Relaxed structures: P63/mmc AuSn(10-10) on Pnma SrSnO3(010)

4 cells of AuSn(10-10) on 3 of SrSnO3(010), with [0001] along [001]; the film is strained by +2.4% and −1.0% in the plane and −0.7% along its normal. The learned potential PET-MAD placed the film on the substrate, for up to three pairs of terminations. DFT then relaxed up to 6 Å on each side of the interface, with the rest of the substrate held and the rest of the film rigid, and the same atoms of each slab alone.

The interface (32 Au, 90 O, 62 Sn and 30 Sr atoms), relaxed in r2SCAN+rVV10:
214
Lattice="5.7181 0 0 0 17.1567 0 0 0 48" pbc="T T F"
O 0.296 0.087 7.185
O 2.564 2.946 7.186
O 0.296 5.806 7.185
O 2.564 8.664 7.186
O 0.296 11.525 7.185
O 2.564 14.383 7.186
Sr 0.093 2.667 7.361
Sr 2.773 5.524 7.361
Sr 0.093 8.386 7.361
Sr 2.773 11.243 7.361
Sr 0.093 14.105 7.361
Sr 2.773 16.962 7.361
O 4.036 1.17 8.985
O 4.541 4.031 8.982
O 4.036 6.889 8.985
O 4.541 9.75 8.982
O 4.036 12.608 8.985
O 4.541 15.469 8.982
Sn 2.87 2.846 9.199
Sn 5.71 5.705 9.198
Sn 2.87 8.565 9.199
Sn 5.71 11.425 9.198
Sn 2.87 14.284 9.199
Sn 5.71 17.143 9.198
O 1.186 1.665 9.478
O 1.673 4.523 9.476
O 1.186 7.384 9.478
O 1.673 10.242 9.476
O 1.186 13.102 9.478
O 1.673 15.961 9.476
O 3.232 2.777 11.228
O 5.347 5.635 11.228
O 3.232 8.496 11.228
O 5.347 11.354 11.228
O 3.232 14.215 11.228
O 5.347 17.073 11.228
Sr 2.837 0.162 11.256
Sr 0.024 3.024 11.255
Sr 2.837 5.88 11.256
Sr 0.024 8.742 11.255
Sr 2.837 11.599 11.256
Sr 0.024 14.461 11.255
O 1.242 1.615 12.967
O 1.617 4.475 12.967
O 1.242 7.334 12.967
O 1.617 10.194 12.967
O 1.242 13.053 12.967
O 1.617 15.913 12.967
Sn 0 0 13.249
Sn 2.859 2.86 13.249
Sn 0 5.719 13.249
Sn 2.859 8.578 13.249
Sn 0 11.438 13.249
Sn 2.859 14.297 13.249
O 4.101 1.244 13.532
O 4.476 4.103 13.532
O 4.101 6.963 13.532
O 4.476 9.822 13.532
O 4.101 12.682 13.532
O 4.476 15.541 13.532
O 0.38 0.071 15.27
Sr 5.689 2.712 15.27
O 2.479 2.93 15.27
Sr 2.888 5.571 15.27
O 0.38 5.79 15.27
Sr 5.689 8.431 15.27
O 2.479 8.649 15.27
Sr 2.888 11.29 15.27
O 0.38 11.508 15.27
Sr 5.689 14.149 15.27
O 2.479 14.368 15.27
Sr 2.888 17.009 15.27
O 4.101 1.244 17.008
O 4.476 4.103 17.008
O 4.101 6.963 17.008
O 4.476 9.822 17.008
O 4.101 12.682 17.008
O 4.476 15.541 17.008
Sn 0 0 17.29
Sn 2.859 2.86 17.29
Sn 0 5.719 17.29
Sn 2.859 8.578 17.29
Sn 0 11.438 17.29
Sn 2.859 14.297 17.29
O 1.242 1.615 17.572
O 1.617 4.475 17.572
O 1.242 7.334 17.572
O 1.617 10.194 17.572
O 1.242 13.053 17.572
O 1.617 15.913 17.572
Sr 2.83 0.148 19.31
O 3.24 2.789 19.31
Sr 0.029 3.007 19.31
O 5.338 5.648 19.31
Sr 2.83 5.867 19.31
O 3.24 8.508 19.31
Sr 0.029 8.726 19.31
O 5.338 11.367 19.31
Sr 2.83 11.586 19.31
O 3.24 14.227 19.31
Sr 0.029 14.445 19.31
O 5.338 17.086 19.31
O 1.262 1.603 20.983
O 1.238 7.321 21.044
O 1.598 10.181 20.983
O 1.621 15.899 21.044
O 1.59 4.454 21.075
O 1.269 13.032 21.075
Sn 0.006 0.01 21.297
Sn 2.842 2.842 21.344
Sn 5.703 5.72 21.343
Sn 2.853 8.588 21.297
Sn 0.017 11.421 21.344
Sn 2.874 14.299 21.343
O 4.112 1.258 21.584
O 4.435 4.117 21.615
O 4.088 6.969 21.613
O 4.465 9.836 21.584
O 4.142 12.696 21.615
O 4.489 15.547 21.613
O 0.465 0.191 23.256
Sr 5.673 2.795 23.344
Sr 2.854 5.49 23.325
Sr 5.691 8.425 23.27
O 2.395 8.769 23.257
Sr 2.904 11.372 23.344
Sr 0.005 14.068 23.325
Sr 2.887 17.004 23.269
O 2.427 2.878 23.418
O 0.39 5.754 23.384
O 0.432 11.456 23.418
O 2.469 14.334 23.384
O 4.103 7.032 24.816
O 4.475 15.611 24.816
O 4.143 1.262 24.904
O 4.435 9.841 24.904
O 4.366 4.182 24.951
O 4.211 12.761 24.951
Sn 2.917 8.563 25.16
Sn 5.661 17.142 25.16
Sn 5.586 5.751 25.413
Sn 2.992 14.33 25.412
Sn 2.939 2.805 25.471
Sn 5.639 11.384 25.471
O 1.188 7.481 25.569
O 1.67 16.058 25.57
O 1.538 4.446 25.744
O 1.321 13.025 25.744
O 1.179 1.447 25.879
O 1.68 10.024 25.877
Sn 1.948 0.079 27.412
Sn 0.91 8.658 27.411
Sn 1.533 4.52 27.838
Sn 1.33 13.098 27.838
Au 5.209 6.333 28.085
Au 3.371 14.912 28.084
Au 3.216 2.372 28.225
Au 5.364 10.951 28.226
Au 2.619 6.894 28.728
Au 0.242 15.469 28.732
Au 0.195 2.338 28.859
Au 2.666 10.916 28.859
Sn 4.365 0.233 29.809
Sn 4.215 8.812 29.809
Sn 4.219 4.473 29.875
Sn 4.362 13.052 29.876
Sn 1.627 2.281 31.124
Sn 1.257 6.582 31.08
Sn 1.235 10.859 31.123
Sn 1.605 15.16 31.082
Au 0.068 0.139 32.309
Au 2.941 0.126 32.297
Au 5.709 4.353 32.294
Au 2.833 4.532 32.321
Au 2.795 8.717 32.308
Au 5.64 8.704 32.298
Au 2.872 12.931 32.294
Au 0.03 13.109 32.322
Sn 4.291 2.287 33.553
Sn 4.291 6.576 33.553
Sn 4.291 10.865 33.553
Sn 4.291 15.154 33.553
Sn 1.432 0.14 34.788
Sn 1.432 4.429 34.788
Sn 1.432 8.718 34.788
Sn 1.432 13.008 34.788
Au 0.005 2.286 36.033
Au 2.865 2.286 36.034
Au 0.005 6.575 36.033
Au 2.865 6.575 36.034
Au 0.005 10.864 36.033
Au 2.865 10.864 36.034
Au 0.005 15.154 36.033
Au 2.865 15.153 36.034
Sn 4.292 0.142 37.193
Sn 4.292 4.432 37.193
Sn 4.292 8.721 37.193
Sn 4.292 13.01 37.193
Sn 1.437 2.304 38.549
Sn 1.437 6.593 38.549
Sn 1.437 10.883 38.549
Sn 1.437 15.172 38.549
Au 0.015 0.163 39.653
Au 2.852 0.159 39.657
Au 2.852 4.449 39.657
Au 0.015 4.452 39.653
Au 0.015 8.741 39.653
Au 2.852 8.738 39.657
Au 0.015 13.03 39.653
Au 2.852 13.027 39.657
Sn 4.294 2.307 40.802
Sn 4.294 6.596 40.802
Sn 4.294 10.885 40.802
Sn 4.294 15.174 40.802

The strained slab of P63/mmc AuSn(10-10) alone (32 Au and 32 Sn atoms), relaxed in r2SCAN+rVV10:
64
Lattice="5.7181 0 0 0 17.1567 0 0 0 26.88" pbc="T T F"
Sn 1.435 0.183 6.784
Sn 1.435 4.473 6.783
Sn 1.435 8.761 6.783
Sn 1.435 13.051 6.784
Au 2.872 2.325 7.963
Au 5.713 2.325 7.96
Au 2.872 6.614 7.963
Au 5.714 6.614 7.961
Au 2.872 10.903 7.963
Au 5.713 10.902 7.962
Au 2.872 15.193 7.963
Au 5.713 15.192 7.962
Sn 4.293 0.176 9.055
Sn 4.294 4.465 9.055
Sn 4.293 8.754 9.055
Sn 4.293 13.043 9.055
Sn 1.432 2.255 10.387
Sn 1.432 6.544 10.387
Sn 1.432 10.833 10.387
Sn 1.432 15.122 10.387
Au 2.874 0.107 11.584
Au 5.709 0.107 11.585
Au 2.875 4.396 11.584
Au 5.709 4.397 11.585
Au 2.874 8.686 11.584
Au 5.709 8.686 11.585
Au 2.874 12.975 11.585
Au 5.709 12.975 11.585
Sn 4.291 2.246 12.81
Sn 4.291 6.535 12.81
Sn 4.291 10.825 12.81
Sn 4.291 15.114 12.81
Sn 1.432 0.099 14.046
Sn 1.432 4.389 14.046
Sn 1.432 8.678 14.046
Sn 1.432 12.967 14.046
Au 0.005 2.246 15.291
Au 2.865 2.245 15.291
Au 0.005 6.535 15.291
Au 2.865 6.535 15.291
Au 0.005 10.824 15.291
Au 2.865 10.824 15.291
Au 0.005 15.113 15.291
Au 2.865 15.113 15.291
Sn 4.293 0.102 16.45
Sn 4.293 4.391 16.45
Sn 4.293 8.68 16.45
Sn 4.293 12.969 16.45
Sn 1.437 2.264 17.806
Sn 1.437 6.553 17.806
Sn 1.437 10.842 17.806
Sn 1.437 15.131 17.806
Au 0.015 0.122 18.911
Au 2.852 0.119 18.915
Au 0.015 4.411 18.911
Au 2.852 4.408 18.915
Au 0.015 8.7 18.911
Au 2.852 8.697 18.915
Au 0.015 12.99 18.911
Au 2.852 12.986 18.915
Sn 4.294 2.266 20.059
Sn 4.294 6.556 20.059
Sn 4.294 10.845 20.059
Sn 4.294 15.134 20.059

The interface (32 Au, 90 O, 62 Sn and 30 Sr atoms), relaxed in r2SCAN+rVV10:
214
Lattice="5.7181 0 0 0 17.1567 0 0 0 48" pbc="T T F"
O 1.209 1.628 7.038
O 1.209 7.347 7.038
O 1.209 13.066 7.038
O 1.644 4.476 7.053
O 1.644 10.195 7.053
O 1.644 15.914 7.053
Sn 2.815 2.835 7.297
Sn 0.05 5.699 7.304
Sn 2.815 8.554 7.297
Sn 0.05 11.418 7.304
Sn 2.815 14.273 7.297
Sn 0.05 17.137 7.304
O 4.165 1.298 7.496
O 4.42 4.159 7.496
O 4.165 7.017 7.496
O 4.42 9.878 7.496
O 4.165 12.736 7.496
O 4.42 15.597 7.496
Sr 5.684 2.725 9.224
Sr 2.896 5.584 9.221
Sr 5.684 8.444 9.224
Sr 2.896 11.303 9.221
Sr 5.684 14.163 9.224
Sr 2.896 17.022 9.221
O 0.364 0.062 9.297
O 2.497 2.914 9.293
O 0.364 5.781 9.297
O 2.497 8.633 9.293
O 0.364 11.5 9.297
O 2.497 14.352 9.293
O 4.093 1.234 11.015
O 4.482 4.096 11.012
O 4.093 6.953 11.015
O 4.482 9.814 11.012
O 4.093 12.672 11.015
O 4.482 15.533 11.012
Sn 5.717 -0.001 11.308
Sn 2.861 2.86 11.308
Sn 5.717 5.718 11.308
Sn 2.861 8.579 11.308
Sn 5.717 11.437 11.308
Sn 2.861 14.298 11.308
O 1.242 1.615 11.583
O 1.617 4.475 11.583
O 1.242 7.334 11.583
O 1.617 10.194 11.583
O 1.242 13.053 11.583
O 1.617 15.913 11.583
Sr 2.83 0.148 13.322
O 3.24 2.789 13.322
Sr 0.029 3.007 13.322
O 5.338 5.648 13.322
Sr 2.83 5.867 13.322
O 3.24 8.508 13.322
Sr 0.029 8.726 13.322
O 5.338 11.367 13.322
Sr 2.83 11.586 13.322
O 3.24 14.227 13.322
Sr 0.029 14.445 13.322
O 5.338 17.086 13.322
O 1.242 1.615 15.06
O 1.617 4.475 15.06
O 1.242 7.334 15.06
O 1.617 10.194 15.06
O 1.242 13.053 15.06
O 1.617 15.913 15.06
Sn 0 0 15.342
Sn 2.859 2.86 15.342
Sn 0 5.719 15.342
Sn 2.859 8.578 15.342
Sn 0 11.438 15.342
Sn 2.859 14.297 15.342
O 4.101 1.244 15.624
O 4.476 4.103 15.624
O 4.101 6.963 15.624
O 4.476 9.822 15.624
O 4.101 12.682 15.624
O 4.476 15.541 15.624
O 0.38 0.071 17.362
Sr 5.689 2.712 17.362
O 2.479 2.93 17.362
Sr 2.888 5.571 17.362
O 0.38 5.79 17.362
Sr 5.689 8.431 17.362
O 2.479 8.649 17.362
Sr 2.888 11.29 17.362
O 0.38 11.508 17.362
Sr 5.689 14.149 17.362
O 2.479 14.368 17.362
Sr 2.888 17.009 17.362
O 4.101 1.244 19.1
O 4.476 4.103 19.1
O 4.101 6.963 19.1
O 4.476 9.822 19.1
O 4.101 12.682 19.1
O 4.476 15.541 19.1
Sn 0 0 19.382
Sn 2.859 2.86 19.382
Sn 0 5.719 19.382
Sn 2.859 8.578 19.382
Sn 0 11.438 19.382
Sn 2.859 14.297 19.382
O 1.242 1.615 19.664
O 1.617 4.475 19.664
O 1.242 7.334 19.664
O 1.617 10.194 19.664
O 1.242 13.053 19.664
O 1.617 15.913 19.664
Sr 2.822 0.17 21.374
O 3.215 2.863 21.414
Sr 0.005 2.999 21.356
O 5.367 5.562 21.418
Sr 2.847 5.85 21.378
O 3.258 8.514 21.379
Sr 0.038 8.748 21.373
O 5.363 11.441 21.413
Sr 2.854 11.579 21.356
O 3.212 14.142 21.418
Sr 0.014 14.431 21.377
O 5.321 17.093 21.381
O 1.205 1.655 23.127
O 1.243 7.343 23.075
O 1.655 10.23 23.128
O 1.62 15.922 23.075
O 1.679 4.542 23.285
O 1.182 13.121 23.281
Sn 2.836 2.876 23.436
Sn 0.026 5.723 23.448
Sn 2.887 8.56 23.376
Sn 0.025 11.456 23.434
Sn 2.835 14.304 23.449
Sn 5.696 17.138 23.379
O 4.058 1.248 23.603
O 4.13 6.939 23.592
O 4.522 9.827 23.6
O 4.452 15.516 23.597
O 4.474 4.116 23.821
O 4.104 12.693 23.82
Sr 5.606 2.513 25.307
Sr 0.137 8.522 25.273
Sr 2.979 11.086 25.31
Sr 2.74 17.102 25.289
Sr 2.943 5.735 25.363
O 2.634 8.572 25.359
Sr 5.639 14.302 25.362
O 0.232 17.154 25.362
O 2.493 2.71 25.493
O 0.371 6 25.513
O 0.369 11.293 25.49
O 2.49 14.577 25.514
Sn 2.217 2.555 27.645
Sn 0.644 11.133 27.643
Sn 0.578 6.113 27.747
Sn 2.284 14.687 27.748
Au 5.485 3.638 28.282
Au 3.095 12.212 28.282
Au 2.911 0.099 28.645
Au 5.659 8.68 28.64
Au 2.982 4.916 28.712
Au 5.598 13.492 28.712
Au 0.082 0.8 28.848
Au 2.766 9.38 28.873
Sn 3.891 7.068 30.028
Sn 4.692 15.648 30.026
Sn 4.051 2.448 30.25
Sn 4.533 11.027 30.251
Sn 1.295 4.608 31.125
Sn 1.571 13.188 31.125
Sn 1.503 0.334 31.226
Sn 1.355 8.912 31.234
Au 5.63 6.771 32.375
Au 2.953 15.353 32.372
Au 5.699 2.429 32.508
Au 2.885 11.011 32.51
Au 2.774 6.728 32.584
Au 0.092 15.305 32.584
Au 2.784 2.572 32.652
Au 0.081 11.149 32.651
Sn 4.292 0.342 33.775
Sn 4.292 4.631 33.775
Sn 4.292 8.92 33.775
Sn 4.292 13.209 33.775
Sn 1.433 2.484 35.01
Sn 1.433 6.774 35.01
Sn 1.433 11.063 35.01
Sn 1.433 15.352 35.01
Au 0.006 0.341 36.255
Au 2.866 0.341 36.256
Au 0.006 4.63 36.255
Au 2.866 4.63 36.256
Au 0.006 8.92 36.255
Au 2.866 8.919 36.256
Au 0.006 13.209 36.255
Au 2.866 13.209 36.256
Sn 4.293 2.487 37.415
Sn 4.293 6.776 37.415
Sn 4.293 11.065 37.415
Sn 4.293 15.354 37.415
Sn 1.438 0.359 38.771
Sn 1.438 4.649 38.771
Sn 1.438 8.938 38.771
Sn 1.438 13.227 38.771
Au 0.016 2.507 39.875
Au 2.853 2.504 39.879
Au 0.016 6.796 39.875
Au 2.853 6.793 39.879
Au 0.016 11.085 39.875
Au 2.853 11.082 39.879
Au 0.016 15.374 39.875
Au 2.853 15.371 39.879
Sn 4.295 0.362 41.024
Sn 4.295 4.651 41.024
Sn 4.295 8.94 41.024
Sn 4.295 13.23 41.024
